Relaxed point defects in Ir2Si3Se3 (R-3)

Each is one defect in a periodic cell, named by the atoms that it adds and removes. Nearby atoms may have rearranged, and its site needn't be the most stable one. Unless it was free, the lattice is the bulk crystal's, which may come from another functional.

One Ir vacancy (Ir15Se24Si24, charge +3), relaxed in r2SCAN+rVV10:
63
Lattice="-5.9307 10.2722 0 -11.8613 0 0 0 6.8481 9.8218" pbc="T T T"
Se -13.125 5.164 0.005
Se -9.781 6.598 0.007
Se -8.915 0.754 1.062
Se -2.132 2.166 1.071
Se -6.734 7.372 1.08
Ir -11.786 3.42 1.333
Ir -5.926 3.431 1.331
Ir -14.845 8.483 1.324
Ir -8.939 8.623 1.33
Si -9.854 4.756 1.548
Si -11.051 9.635 1.546
Si -14.669 6.153 1.554
Si -10.419 1.985 2.39
Si -4.901 8.085 2.437
Si -8.356 10.504 2.416
Si -3.931 3.352 2.534
Si -6.853 5.2 2.529
Si -12.922 12.011 2.527
Si -12.721 3.996 3.42
Si -8.969 7.528 3.411
Si -13.887 9.013 3.402
Ir -2.902 5.089 3.619
Ir -8.877 5.216 3.609
Ir -11.933 10.249 3.611
Se -5.119 6.227 3.916
Se -9.831 11.598 3.915
Se -14.676 12.988 3.911
Se -3.906 9.953 4.74
Se -7.212 8.644 4.795
Se -6.707 12.193 4.799
Se -11.064 4.897 4.913
Se -13.94 7.138 4.91
Se -10.568 8.508 4.907
Se -2.994 4.182 5.983
Se -8.062 5.596 5.981
Se -12.689 10.762 5.977
Ir -5.871 6.872 6.203
Ir -8.904 11.914 6.206
Ir -14.891 12.018 6.196
Ir -11.856 6.848 6.263
Si -3.917 8.139 6.421
Si -8.774 9.586 6.423
Si -5.103 13.08 6.427
Si -4.824 5.102 7.276
Si -10.963 11.89 7.269
Si -13.876 13.804 7.267
Si -9.857 6.725 7.46
Si -12.753 8.639 7.462
Si -7.038 15.456 7.461
Si -6.8 7.482 8.242
Si -3.09 10.914 8.238
Si -7.909 12.427 8.249
Ir -8.85 8.517 8.512
Ir -2.951 8.62 8.509
Ir -11.865 13.688 8.472
Ir -5.988 13.691 8.521
Se -15.653 14.949 8.742
Se -11.046 9.764 8.756
Se -8.862 16.362 8.755
Se -5.146 8.304 9.804
Se -8.022 10.58 9.8
Se -4.611 11.941 9.804
Se -12.678 15.626 9.818

One Ir vacancy (Ir15Se24Si24, charge -3), relaxed in r2SCAN+rVV10:
63
Lattice="-5.9307 10.2722 0 -11.8613 0 0 0 6.8481 9.8218" pbc="T T T"
Se -8.925 0.787 1.059
Se -2.158 2.16 1.068
Se -6.725 7.322 1.066
Ir -11.792 3.428 1.316
Ir -5.928 3.424 1.345
Ir -14.861 8.492 1.316
Ir -8.924 8.627 1.317
Si -9.849 4.661 1.561
Si -14.752 6.198 1.56
Si -10.968 9.682 1.559
Si -3.918 3.285 2.54
Si -6.815 5.234 2.535
Si -5.022 8.558 2.484
Si -7.821 10.342 2.459
Si -16.793 11.891 2.478
Si -12.993 12.027 2.532
Si -12.721 3.986 3.374
Si -8.94 7.541 3.377
Si -13.914 9.03 3.371
Ir -2.902 5.066 3.598
Ir -8.856 5.226 3.601
Ir -11.953 10.264 3.597
Se -5.118 6.269 3.87
Se -9.767 11.553 3.86
Se -14.742 12.959 3.872
Se -11.058 4.9 4.887
Se -13.951 7.135 4.884
Se -10.564 8.517 4.884
Se -7.211 8.645 4.861
Se -3.91 9.965 4.858
Se -6.683 12.202 4.859
Se -2.977 4.175 5.971
Se -8.06 5.609 5.98
Se -12.694 10.769 5.967
Ir -5.849 6.874 6.216
Ir -8.923 11.907 6.214
Ir -14.888 12.035 6.212
Ir -11.857 6.85 6.258
Si -3.907 8.166 6.423
Si -8.766 9.578 6.425
Si -5.114 13.077 6.419
Si -4.807 5.111 7.277
Si -10.964 11.884 7.265
Si -13.881 13.814 7.269
Si -9.844 6.724 7.45
Si -12.758 8.656 7.448
Si -7.047 15.439 7.441
Si -6.775 7.453 8.263
Si -3.063 10.948 8.259
Si -7.952 12.425 8.262
Ir -11.86 13.692 8.438
Ir -8.829 8.507 8.501
Ir -2.945 8.645 8.501
Ir -6.008 13.671 8.495
Se -11.047 9.759 8.763
Se -15.667 14.957 8.761
Se -8.847 16.366 8.77
Se -5.134 8.322 9.806
Se -8.013 10.563 9.8
Se -4.634 11.934 9.797
Se -13.182 12.055 9.817
Se -9.776 13.378 9.821
Se -12.623 15.664 9.808

One Ir vacancy (Ir15Se24Si24, charge +2, atomic moments summing to 0.6 μB), loosely relaxed in r2SCAN+rVV10:
63
Lattice="-5.9307 10.2722 0 -11.8613 0 0 0 6.8481 9.8218" pbc="T T T"
Se -13.132 5.174 0.012
Se -9.779 6.591 0.004
Se -6.747 7.331 1.048
Se -8.931 0.743 1.066
Se -2.127 2.163 1.084
Ir -11.789 3.424 1.334
Ir -5.927 3.424 1.338
Ir -14.852 8.472 1.315
Ir -8.921 8.611 1.326
Si -11.029 9.633 1.544
Si -9.852 4.749 1.552
Si -14.703 6.166 1.56
Si -10.458 1.952 2.402
Si -4.98 8.26 2.418
Si -8.269 10.468 2.442
Si -3.934 3.342 2.545
Si -6.839 5.215 2.53
Si -12.928 12.004 2.53
Si -12.729 4.01 3.411
Si -8.955 7.527 3.406
Si -13.906 9.015 3.395
Ir -2.913 5.09 3.619
Ir -8.872 5.215 3.61
Ir -11.936 10.239 3.604
Se -5.12 6.284 3.88
Se -9.817 11.574 3.9
Se -14.684 12.982 3.909
Se -7.217 8.676 4.814
Se -3.901 9.979 4.806
Se -6.706 12.193 4.785
Se -11.063 4.894 4.906
Se -13.946 7.141 4.91
Se -10.567 8.501 4.903
Se -3.003 4.177 5.975
Se -8.059 5.599 5.979
Se -12.679 10.759 5.975
Ir -5.864 6.884 6.203
Ir -8.907 11.904 6.202
Ir -14.875 12.012 6.202
Ir -11.856 6.842 6.262
Si -3.912 8.146 6.431
Si -8.776 9.575 6.43
Si -5.09 13.068 6.416
Si -4.826 5.109 7.269
Si -10.963 11.894 7.268
Si -13.873 13.809 7.267
Si -7.04 15.442 7.45
Si -9.855 6.716 7.462
Si -12.748 8.636 7.462
Si -6.796 7.476 8.25
Si -3.072 10.911 8.247
Si -7.914 12.413 8.243
Ir -8.854 8.51 8.519
Ir -2.938 8.614 8.519
Ir -11.863 13.695 8.471
Ir -5.995 13.667 8.496
Se -15.66 14.94 8.747
Se -11.046 9.767 8.758
Se -8.857 16.353 8.753
Se -5.138 8.305 9.809
Se -8.022 10.573 9.806
Se -4.615 11.93 9.802
Se -12.668 15.639 9.818

One Si vacancy (Ir16Se24Si23, charge -4), loosely relaxed in r2SCAN+rVV10:
63
Lattice="-5.9307 10.2722 0 -11.8613 0 0 0 6.8481 9.8218" pbc="T T T"
Se -13.155 5.199 0.013
Se -12.623 8.832 0.008
Se -8.923 0.768 1.041
Se -2.142 2.073 1.14
Se -6.769 7.384 1.073
Ir -9.047 8.457 1.245
Ir -11.802 3.438 1.292
Ir -5.918 3.438 1.346
Ir -14.832 8.497 1.288
Si -9.856 4.673 1.548
Si -14.726 6.198 1.565
Si -10.901 9.668 1.635
Si -5.045 8.562 2.313
Si -16.777 11.846 2.28
Si -3.876 3.247 2.53
Si -6.815 5.24 2.544
Si -12.957 12.061 2.572
Si -12.742 3.987 3.341
Si -9.01 7.534 3.301
Si -13.887 9.019 3.361
Ir -2.905 5.082 3.596
Ir -8.87 5.213 3.598
Ir -11.967 10.277 3.627
Ir -5.774 10.256 3.63
Se -5.111 6.336 3.852
Se -9.823 11.607 3.898
Se -14.757 12.949 3.869
Se -6.736 12.183 4.848
Se -11.079 4.895 4.891
Se -13.949 7.139 4.89
Se -10.564 8.522 4.897
Se -7.219 8.654 4.856
Se -3.813 9.972 4.992
Se -2.991 4.184 5.969
Se -8.063 5.627 5.962
Se -12.693 10.769 5.998
Ir -5.847 6.879 6.219
Ir -8.919 11.917 6.223
Ir -14.867 12.051 6.244
Ir -11.863 6.857 6.272
Si -8.772 9.609 6.427
Si -5.093 13.082 6.438
Si -3.901 8.126 6.497
Si -4.802 5.119 7.281
Si -10.959 11.9 7.273
Si -13.873 13.853 7.266
Si -9.848 6.739 7.444
Si -12.765 8.654 7.476
Si -7.061 15.456 7.466
Si -6.769 7.47 8.27
Si -3.044 10.948 8.299
Si -7.946 12.415 8.264
Ir -11.869 13.701 8.442
Ir -8.833 8.514 8.497
Ir -2.938 8.656 8.542
Ir -6.007 13.684 8.507
Se -15.665 14.972 8.744
Se -11.041 9.77 8.756
Se -8.852 16.361 8.81
Se -5.124 8.34 9.812
Se -7.998 10.558 9.801
Se -4.629 11.951 9.814
Se -9.763 13.34 9.769

One Si vacancy (Ir16Se24Si23, charge +1, atomic moments summing to 0.8 μB), relaxed in r2SCAN+rVV10:
63
Lattice="-5.9307 10.2722 0 -11.8613 0 0 0 6.8481 9.8218" pbc="T T T"
Se -13.153 5.147 0.023
Se -9.778 6.622 0.055
Se -8.911 0.76 1.039
Se -6.733 7.392 1.054
Se -2.111 1.931 1.198
Ir -8.975 8.576 1.25
Ir -11.786 3.408 1.321
Ir -5.924 3.441 1.334
Ir -14.828 8.477 1.284
Si -14.717 6.17 1.542
Si -11.007 9.687 1.526
Si -9.861 4.686 1.569
Si -10.665 1.691 2.399
Si -4.983 8.443 2.385
Si -7.032 1.764 2.522
Si -3.881 3.288 2.506
Si -6.818 5.233 2.541
Si -9.019 7.51 3.319
Si -13.851 8.987 3.332
Si -12.73 4.014 3.353
Ir -2.906 5.085 3.596
Ir -8.872 5.215 3.608
Ir -11.925 10.267 3.595
Ir -5.815 10.261 3.594
Se -5.106 6.336 3.846
Se -14.754 12.953 3.861
Se -9.929 11.69 3.964
Se -11.07 4.893 4.9
Se -13.95 7.149 4.899
Se -10.562 8.515 4.886
Se -7.244 8.65 4.854
Se -3.84 9.99 4.885
Se -6.743 12.223 4.892
Se -2.999 4.199 5.966
Se -8.049 5.588 5.972
Se -12.694 10.757 5.986
Ir -5.867 6.87 6.205
Ir -8.941 11.928 6.214
Ir -14.885 12.026 6.211
Ir -11.856 6.857 6.254
Si -8.803 9.616 6.442
Si -5.082 13.092 6.445
Si -3.929 8.117 6.477
Si -4.811 5.112 7.277
Si -10.98 11.884 7.304
Si -13.865 13.801 7.28
Si -7.037 15.459 7.446
Si -9.85 6.737 7.452
Si -12.754 8.642 7.476
Si -6.79 7.474 8.255
Si -3.062 10.927 8.278
Si -7.925 12.451 8.262
Ir -8.841 8.526 8.505
Ir -2.944 8.63 8.535
Ir -11.857 13.707 8.49
Ir -5.991 13.692 8.506
Se -15.654 14.955 8.746
Se -8.854 16.367 8.745
Se -11.046 9.756 8.772
Se -5.137 8.329 9.807
Se -8.031 10.594 9.808
Se -4.629 11.947 9.799
Se -12.66 15.67 9.812

One Se vacancy (Ir16Se23Si24, charge +2), loosely relaxed in r2SCAN+rVV10:
63
Lattice="-5.9307 10.2722 0 -11.8613 0 0 0 6.8481 9.8218" pbc="T T T"
Se -5.081 1.485 0.047
Se -13.187 5.11 0.024
Se -9.784 6.546 0.021
Se -6.743 7.364 1.047
Se -8.916 0.75 1.05
Ir -11.73 3.469 1.287
Ir -14.839 8.483 1.286
Ir -8.95 8.623 1.289
Ir -5.941 3.445 1.381
Si -14.745 6.171 1.535
Si -11.014 9.669 1.533
Si -9.827 4.686 1.556
Si -5.021 8.489 2.34
Si -10.683 1.723 2.366
Si -6.842 5.275 2.543
Si -7.939 10.21 2.506
Si -12.997 12.006 2.531
Si -4.169 3.422 2.773
Si -12.721 4.021 3.343
Si -13.85 8.998 3.331
Si -9.022 7.506 3.358
Ir -5.915 10.312 3.532
Ir -2.929 5.093 3.615
Ir -8.882 5.213 3.612
Ir -11.924 10.258 3.586
Se -9.722 11.556 3.796
Se -5.115 6.382 3.854
Se -14.772 12.946 3.865
Se -11.074 4.895 4.903
Se -13.923 7.142 4.885
Se -10.559 8.521 4.894
Se -7.222 8.626 4.921
Se -3.835 9.979 4.903
Se -6.713 12.247 4.912
Se -2.995 4.191 5.977
Se -8.039 5.595 5.971
Se -12.675 10.779 5.952
Ir -5.844 6.868 6.229
Ir -8.909 11.922 6.201
Ir -14.882 12.029 6.207
Ir -11.844 6.854 6.254
Si -3.888 8.103 6.424
Si -8.789 9.621 6.474
Si -5.064 13.097 6.463
Si -4.826 5.079 7.284
Si -10.968 11.892 7.253
Si -13.869 13.806 7.268
Si -12.76 8.65 7.429
Si -9.841 6.729 7.457
Si -7.022 15.455 7.455
Si -3.092 10.917 8.246
Si -6.763 7.464 8.288
Si -7.94 12.432 8.256
Ir -8.824 8.513 8.521
Ir -2.973 8.604 8.453
Ir -11.871 13.673 8.472
Ir -5.997 13.682 8.514
Se -15.66 14.952 8.745
Se -8.858 16.356 8.743
Se -11.037 9.745 8.753
Se -8.02 10.566 9.808
Se -4.643 11.933 9.806
Se -12.65 15.638 9.818

One Se vacancy (Ir16Se23Si24, charge +1, atomic moments summing to 0.5 μB), loosely relaxed in r2SCAN+rVV10:
63
Lattice="-5.9307 10.2722 0 -11.8613 0 0 0 6.8481 9.8218" pbc="T T T"
Se -5.075 1.485 0.046
Se -13.182 5.122 0.02
Se -9.783 6.55 0.024
Se -12.64 8.797 0.007
Se -8.924 0.748 1.047
Se -6.74 7.365 1.048
Ir -11.76 3.435 1.282
Ir -14.837 8.48 1.295
Ir -8.933 8.632 1.29
Ir -5.942 3.443 1.383
Si -14.746 6.168 1.542
Si -10.994 9.679 1.542
Si -9.866 4.686 1.56
Si -5.023 8.483 2.346
Si -7.885 10.392 2.308
Si -10.722 1.687 2.354
Si -6.85 5.271 2.544
Si -13.001 12.008 2.536
Si -4.158 3.401 2.77
Si -12.752 3.98 3.324
Si -13.855 8.999 3.347
Si -9 7.527 3.352
Ir -5.926 10.288 3.538
Ir -2.934 5.086 3.618
Ir -8.892 5.217 3.609
Ir -11.926 10.26 3.591
Se -9.713 11.556 3.793
Se -5.121 6.379 3.859
Se -14.786 12.941 3.858
Se -11.089 4.883 4.89
Se -13.934 7.14 4.898
Se -10.557 8.521 4.893
Se -7.225 8.623 4.913
Se -3.841 9.973 4.92
Se -6.718 12.225 4.914
Se -2.994 4.187 5.98
Se -8.043 5.594 5.97
Se -12.674 10.776 5.96
Ir -5.849 6.871 6.236
Ir -8.912 11.92 6.206
Ir -14.877 12.028 6.212
Ir -11.844 6.848 6.252
Si -3.901 8.119 6.467
Si -8.787 9.616 6.464
Si -5.065 13.091 6.458
Si -4.818 5.086 7.289
Si -10.967 11.893 7.259
Si -13.865 13.806 7.269
Si -9.84 6.727 7.455
Si -12.74 8.638 7.459
Si -7.023 15.451 7.454
Si -6.76 7.466 8.296
Si -3.061 10.918 8.267
Si -7.943 12.427 8.261
Ir -8.823 8.511 8.517
Ir -2.944 8.607 8.49
Ir -11.868 13.679 8.473
Ir -5.997 13.677 8.512
Se -11.033 9.752 8.744
Se -8.85 16.357 8.747
Se -15.659 14.952 8.751
Se -8.024 10.564 9.811
Se -4.64 11.929 9.809

One interstitial Ir atom (Ir17Se24Si24, charge +1), loosely relaxed in r2SCAN+rVV10:
65
Lattice="-5.9307 10.2722 0 -11.8613 0 0 0 6.8481 9.8218" pbc="T T T"
Se -13.159 5.228 0.023
Se -9.803 6.564 0.033
Se -12.666 8.806 0.051
Se -6.91 7.058 0.976
Se -8.904 0.823 1.081
Se -2.174 2.224 1.062
Ir -6.02 9.318 1.102
Ir -11.833 3.443 1.251
Ir -14.924 8.554 1.305
Ir -8.845 8.623 1.269
Ir -5.912 3.435 1.358
Si -14.751 6.205 1.539
Si -9.867 4.639 1.605
Si -10.956 9.693 1.557
Si -11.088 1.307 1.842
Si -7.912 10.477 2.333
Si -3.917 3.326 2.559
Si -6.837 5.148 2.588
Si -12.941 12.107 2.644
Si -4.83 8.377 2.772
Si -12.701 4.038 3.329
Si -8.962 7.54 3.368
Si -13.86 9.063 3.371
Ir -2.899 5.112 3.606
Ir -8.86 5.235 3.632
Ir -11.904 10.279 3.604
Ir -5.95 10.302 3.627
Se -5.113 6.289 3.92
Se -9.739 11.568 3.853
Se -14.659 13.005 3.924
Se -11.058 4.921 4.885
Se -13.933 7.175 4.883
Se -10.547 8.538 4.887
Se -3.819 10.038 4.929
Se -6.696 12.245 4.915
Se -7.238 8.623 4.968
Se -2.995 4.201 5.955
Se -8.062 5.626 6.001
Se -12.666 10.8 5.971
Ir -11.85 6.877 6.248
Ir -5.857 6.882 6.244
Ir -8.913 11.936 6.202
Ir -14.847 12.074 6.236
Si -5.032 13.139 6.438
Si -3.913 8.147 6.469
Si -8.805 9.632 6.474
Si -4.812 5.111 7.286
Si -10.963 11.934 7.265
Si -13.84 13.849 7.27
Si -1.109 5.199 7.417
Si -9.861 6.768 7.468
Si -12.747 8.673 7.452
Si -7.95 12.435 8.247
Si -6.801 7.495 8.281
Si -3.056 10.959 8.26
Ir -8.845 8.542 8.53
Ir -2.939 8.651 8.52
Ir -11.862 13.729 8.489
Ir -6.011 13.696 8.481
Se -2.908 6.108 8.736
Se -11.045 9.812 8.737
Se -15.67 15.002 8.763
Se -5.13 8.334 9.814
Se -8.017 10.589 9.819
Se -4.629 11.953 9.798

One interstitial Ir atom (Ir17Se24Si24, charge +3), loosely relaxed in r2SCAN+rVV10:
65
Lattice="-5.9307 10.2722 0 -11.8613 0 0 0 6.8481 9.8218" pbc="T T T"
Se -5.173 1.483 0.006
Se -2.15 2.171 1.045
Se -6.793 7.35 1.028
Se -8.95 0.771 1.065
Ir -5.958 3.445 1.346
Ir -11.833 3.486 1.262
Ir -14.89 8.497 1.266
Ir -9.012 8.589 1.264
Si -9.879 4.695 1.519
Si -14.785 6.195 1.523
Si -11.042 9.662 1.536
Si -10.793 1.721 2.254
Si -5.105 8.508 2.292
Si -8.008 10.374 2.351
Si -3.97 3.325 2.545
Si -6.843 5.259 2.538
Si -12.981 12.039 2.552
Si -9.299 7.408 3.164
Si -12.763 4.075 3.317
Si -13.837 8.982 3.264
Ir -5.958 10.356 3.45
Ir -2.957 5.117 3.583
Ir -8.91 5.229 3.59
Ir -11.94 10.248 3.591
Se -8.867 2.708 3.847
Se -9.772 11.548 3.827
Se -5.158 6.421 3.851
Se -15.705 10.182 4.67
Se -13.896 7.121 4.837
Se -6.787 12.305 4.832
Se -11.087 4.906 4.888
Se -10.488 8.512 4.878
Se -6.84 9.023 5.382
Se -3.026 4.195 5.931
Se -8.041 5.644 5.942
Se -12.727 10.748 5.963
Ir -11.841 6.866 6.249
Ir -8.97 11.947 6.19
Ir -14.988 11.98 6.18
Ir -5.854 6.908 6.276
Si -5.151 13.101 6.418
Si -3.633 7.577 6.561
Si -8.758 9.701 6.578
Ir -4.772 9.511 6.717
Si -11.019 11.898 7.241
Si -13.916 13.812 7.243
Si -10.789 15.3 7.236
Si -1.096 5.185 7.438
Si -9.868 6.752 7.479
Si -12.711 8.657 7.478
Si -7.978 12.448 8.241
Si -3.122 10.942 8.298
Si -6.843 7.414 8.355
Ir -11.914 13.682 8.444
Ir -2.913 8.623 8.545
Ir -6.03 13.682 8.489
Ir -8.869 8.527 8.557
Se -15.696 14.957 8.725
Se -11.052 9.8 8.757
Se -8.84 16.332 8.762
Se -8.044 10.591 9.814
Se -4.678 11.945 9.797
Se -13.211 12.055 9.813
Se -9.819 13.394 9.782
Se -12.692 15.632 9.817

One interstitial Ir atom (Ir17Se24Si24, charge -1), loosely relaxed in r2SCAN+rVV10:
65
Lattice="-5.9307 10.2722 0 -11.8613 0 0 0 6.8481 9.8218" pbc="T T T"
Se -5.143 1.472 0.012
Se -8.008 3.725 0.008
Se -4.629 5.08 0.005
Se -13.175 5.205 0.007
Se -9.786 6.526 0.006
Se -12.626 8.801 0.004
Ir -5.934 10.249 0.807
Se -8.808 0.793 1.103
Se -2.213 2.25 1.104
Se -6.781 7.229 1.1
Ir -11.798 3.499 1.311
Ir -14.793 8.467 1.311
Ir -8.996 8.57 1.309
Ir -5.926 3.427 1.373
Si -9.851 4.69 1.591
Si -14.726 6.183 1.588
Si -11.001 9.663 1.587
Si -10.805 1.583 2.125
Si -7.848 10.387 2.138
Si -5.077 8.537 2.151
Si -3.959 3.31 2.613
Si -6.814 5.185 2.611
Si -12.945 12.056 2.61
Si -12.716 4.047 3.371
Si -9.011 7.508 3.369
Si -13.86 8.994 3.37
Ir -5.934 10.263 3.532
Ir -2.91 5.09 3.64
Ir -8.875 5.206 3.64
Ir -11.928 10.256 3.636
Se -5.123 6.3 3.888
Se -9.765 11.561 3.883
Se -14.736 12.954 3.897
Se -11.069 4.896 4.936
Se -13.942 7.142 4.929
Se -10.562 8.506 4.93
Se -7.222 8.616 4.907
Se -3.852 9.977 4.906
Se -6.717 12.216 4.9
Se -2.993 4.177 5.984
Se -8.058 5.601 5.993
Se -12.685 10.77 5.987
Ir -5.86 6.869 6.231
Ir -8.911 11.91 6.226
Ir -14.88 12.03 6.228
Ir -11.857 6.85 6.323
Si -3.921 8.124 6.469
Si -8.786 9.605 6.47
Si -5.074 13.082 6.466
Si -4.821 5.093 7.271
Si -10.967 11.897 7.266
Si -13.867 13.818 7.267
Si -9.836 6.725 7.492
Si -12.759 8.664 7.488
Si -7.052 15.436 7.485
Si -6.78 7.461 8.28
Si -3.072 10.941 8.277
Si -7.94 12.417 8.276
Ir -8.828 8.515 8.537
Ir -2.95 8.64 8.535
Ir -11.864 13.692 8.46
Ir -6.003 13.667 8.531
Se -11.039 9.785 8.77
Se -15.646 14.941 8.763
Se -8.872 16.355 8.772

One interstitial Ir atom (Ir17Se24Si24, charge -3), loosely relaxed in r2SCAN+rVV10:
65
Lattice="-5.9307 10.2722 0 -11.8613 0 0 0 6.8481 9.8218" pbc="T T T"
Ir -5.688 9.821 0.496
Se -2.195 2.228 1.035
Se -8.796 0.819 1.098
Se -6.795 7.202 1.093
Ir -11.826 3.49 1.25
Ir -9.016 8.566 1.249
Ir -14.797 8.446 1.297
Ir -5.92 3.42 1.358
Si -14.703 6.166 1.548
Si -9.865 4.676 1.564
Si -10.993 9.69 1.555
Si -10.97 1.426 1.826
Si -7.643 10.316 1.829
Si -5.007 8.344 2.315
Si -3.952 3.261 2.598
Si -6.836 5.161 2.578
Si -12.954 12.077 2.621
Si -9.021 7.524 3.335
Si -12.701 4.021 3.358
Si -13.859 8.982 3.361
Ir -5.923 10.218 3.414
Ir -2.911 5.071 3.58
Ir -8.878 5.214 3.596
Ir -11.934 10.254 3.606
Se -5.105 6.299 3.847
Se -8.79 2.704 3.878
Se -9.767 11.543 3.851
Se -6.697 12.191 4.835
Se -13.942 7.126 4.915
Se -10.558 8.492 4.911
Se -7.235 8.618 4.866
Se -3.85 9.998 4.859
Se -11.091 4.941 4.968
Se -3.075 4.14 5.897
Se -8.002 5.569 5.919
Se -12.685 10.8 5.947
Ir -5.848 6.873 6.173
Ir -8.911 11.894 6.186
Ir -14.879 12.059 6.196
Ir -11.88 6.923 6.36
Si -3.928 8.143 6.421
Si -5.078 13.142 6.445
Si -8.798 9.585 6.455
Si -4.809 5.051 7.152
Si -10.95 11.922 7.224
Si -13.803 13.863 7.15
Si -12.796 8.743 7.441
Si -10.372 6.868 8.144
Si -6.686 15.88 8.127
Si -6.846 7.443 8.206
Si -3.095 10.966 8.227
Si -7.913 12.491 8.203
Ir -11.854 13.705 8.416
Ir -2.981 8.679 8.489
Ir -5.956 13.67 8.546
Ir -8.835 8.571 8.561
Se -2.992 6.096 8.721
Se -11.05 9.866 8.735
Se -15.568 14.901 8.708
Se -5.169 8.326 9.786
Se -7.99 10.621 9.79
Se -4.627 11.905 9.804
Se -13.169 12.075 9.788
Se -9.797 13.375 9.801
Se -12.628 15.663 9.781

One interstitial Ir atom (Ir17Se24Si24, charge +2, atomic moments summing to 0.8 μB), loosely relaxed in r2SCAN+rVV10:
65
Lattice="-5.9307 10.2722 0 -11.8613 0 0 0 6.8481 9.8218" pbc="T T T"
Se -13.167 5.211 0.008
Se -12.676 8.807 0.035
Se -7.014 6.967 0.953
Se -8.927 0.815 1.06
Se -2.115 2.202 1.051
Ir -6.005 9.049 1.09
Ir -11.787 3.476 1.296
Ir -14.911 8.546 1.284
Ir -8.881 8.607 1.261
Ir -5.913 3.424 1.363
Si -14.75 6.196 1.527
Si -9.855 4.72 1.569
Si -10.967 9.689 1.552
Si -7.865 10.441 2.278
Si -10.712 1.745 2.372
Si -3.905 3.305 2.557
Si -6.827 5.119 2.624
Si -12.958 12.035 2.552
Si -4.762 8.398 2.816
Si -12.714 4.074 3.342
Si -8.97 7.539 3.365
Si -13.845 9.034 3.361
Ir -2.909 5.113 3.6
Ir -8.877 5.222 3.63
Ir -11.911 10.271 3.598
Ir -5.909 10.336 3.568
Se -9.728 11.547 3.837
Se -8.843 2.693 3.863
Se -5.113 6.291 3.913
Se -11.074 4.931 4.899
Se -13.94 7.168 4.887
Se -10.551 8.532 4.889
Se -7.228 8.649 4.923
Se -3.819 10.007 4.947
Se -6.722 12.254 4.913
Se -3.012 4.202 5.952
Se -8.072 5.624 5.989
Se -12.675 10.807 5.958
Ir -5.872 6.887 6.229
Ir -8.925 11.937 6.193
Ir -14.873 12.069 6.21
Ir -11.859 6.884 6.255
Si -5.054 13.14 6.446
Si -3.925 8.13 6.485
Si -8.808 9.636 6.462
Si -4.835 5.11 7.272
Si -10.976 11.929 7.256
Si -13.861 13.846 7.252
Si -1.123 5.216 7.435
Si -9.869 6.775 7.465
Si -12.75 8.683 7.455
Si -7.955 12.436 8.231
Si -6.804 7.502 8.272
Si -3.055 10.961 8.256
Ir -8.852 8.55 8.524
Ir -2.938 8.654 8.52
Ir -11.885 13.722 8.473
Ir -6.014 13.719 8.504
Se -2.935 6.112 8.734
Se -15.668 14.993 8.747
Se -11.047 9.81 8.752
Se -5.128 8.333 9.807
Se -8.011 10.597 9.808
Se -4.633 11.955 9.802
Se -9.829 13.423 9.814

One interstitial Ir atom (Ir17Se24Si24, charge -2, atomic moments summing to 0.9 μB), loosely relaxed in r2SCAN+rVV10:
65
Lattice="-5.9307 10.2722 0 -11.8613 0 0 0 6.8481 9.8218" pbc="T T T"
Ir -5.716 9.707 0.49
Se -2.187 2.224 1.028
Se -8.805 0.829 1.096
Se -6.795 7.193 1.094
Ir -11.828 3.478 1.238
Ir -8.999 8.569 1.244
Ir -14.827 8.475 1.292
Ir -5.915 3.423 1.355
Si -14.705 6.175 1.541
Si -9.864 4.666 1.561
Si -10.988 9.691 1.555
Si -10.995 1.386 1.787
Si -7.657 10.33 1.875
Si -5.001 8.302 2.383
Si -3.942 3.264 2.595
Si -6.837 5.143 2.592
Si -12.943 12.084 2.633
Si -12.696 4.02 3.35
Si -9.014 7.531 3.345
Si -13.861 8.996 3.363
Ir -5.919 10.21 3.423
Ir -2.905 5.075 3.575
Ir -8.88 5.216 3.593
Ir -11.926 10.257 3.607
Se -9.752 11.538 3.845
Se -8.783 2.706 3.878
Se -5.101 6.287 3.86
Se -6.692 12.192 4.834
Se -13.942 7.132 4.907
Se -10.555 8.499 4.912
Se -7.235 8.616 4.873
Se -3.843 10.007 4.859
Se -11.088 4.942 4.964
Se -3.076 4.143 5.893
Se -8.003 5.572 5.919
Se -12.681 10.806 5.943
Ir -5.85 6.875 6.175
Ir -8.907 11.901 6.183
Ir -14.876 12.064 6.195
Ir -11.881 6.926 6.354
Si -3.929 8.148 6.42
Si -5.075 13.144 6.445
Si -8.797 9.591 6.458
Si -13.786 13.863 7.132
Si -4.815 5.05 7.15
Si -10.947 11.929 7.223
Si -12.797 8.751 7.434
Si -10.379 6.884 8.14
Si -6.722 15.86 8.077
Si -6.85 7.452 8.205
Si -3.088 10.97 8.227
Si -7.914 12.492 8.205
Ir -11.855 13.709 8.424
Ir -2.979 8.679 8.489
Ir -8.841 8.576 8.566
Ir -5.954 13.683 8.558
Se -2.999 6.105 8.716
Se -11.052 9.871 8.729
Se -15.572 14.922 8.718
Se -5.168 8.325 9.786
Se -7.987 10.622 9.788
Se -4.617 11.916 9.811
Se -13.164 12.078 9.794
Se -9.791 13.38 9.797
Se -12.638 15.665 9.791
